Relaxed point defects in LaGd5Al6O18 (P21/m)

Each is one defect in a periodic cell, named by the atoms that it adds and removes. Nearby atoms may have rearranged, and its site needn't be the most stable one. Unless it was free, the lattice is the bulk crystal's, which may come from another functional.

One interstitial H atom (Al12Gd10HLa2O36, net moment 0.1 μB), relaxed in r2SCAN with the lattice free:
61
Lattice="0.0016 -7.4933 -0.0044 -7.5252 0.0017 0.0108 -3.7 -14.9924 -11.2321" pbc="T T T"
O -9.568 -18.467 -11.224
O -9.566 -15.256 -11.221
Gd -7.636 -16.861 -11.142
Gd -3.767 -16.862 -11.077
O -7.47 -19 -9.582
O -5.807 -16.862 -9.639
O -7.469 -14.726 -9.584
O -9.687 -13.114 -9.588
Al -9.37 -18.765 -9.36
Al -5.569 -18.728 -9.406
Al -9.371 -14.96 -9.357
Al -5.569 -14.994 -9.409
O -9.108 -16.865 -9.161
O -5.373 -13.114 -9.151
O -3.71 -18.464 -9.134
O -3.713 -15.261 -9.141
Gd -7.267 -13.122 -7.744
Gd -3.65 -13.116 -7.63
O -5.781 -15.164 -7.506
O -9.137 -14.627 -7.461
O -5.784 -11.06 -7.5
La -7.525 -16.859 -7.411
Gd -3.902 -16.857 -7.43
O -9.135 -11.618 -7.438
H -9.084 -13.025 -6.284
O -2.122 -9.358 -5.971
O -3.721 -14.697 -5.845
O -5.936 -13.109 -5.789
O -3.718 -11.521 -5.841
Al -5.619 -14.982 -5.62
Al -5.62 -11.237 -5.616
Al -1.882 -11.113 -5.589
Al -1.874 -7.588 -5.607
O -5.307 -9.363 -5.463
O -7.522 -10.944 -5.37
O -7.516 -7.78 -5.379
O -9.131 -13.117 -5.312
O -2.076 -7.784 -3.75
Gd -7.299 -5.613 -3.786
La -3.711 -5.616 -3.805
O -5.445 -11.437 -3.742
O -2.082 -10.93 -3.746
O -5.448 -7.287 -3.74
Gd -7.61 -9.356 -3.617
Gd -3.864 -9.356 -3.582
O -5.834 -9.361 -2.129
O -7.5 -7.213 -2.085
O -2.111 -5.613 -2.051
O -7.502 -4.013 -2.085
Al -1.847 -7.509 -1.871
Al -1.849 -3.718 -1.866
Al -5.64 -7.503 -1.845
Al -5.641 -3.725 -1.844
O -1.533 -9.36 -1.661
O -3.747 -7.752 -1.661
O -3.748 -3.477 -1.653
O -5.409 -5.615 -1.607
Gd -7.446 -5.614 -0.173
Gd -3.591 -5.614 -0.109
O -1.643 -7.234 -0.016
O -1.641 -3.994 -0.011
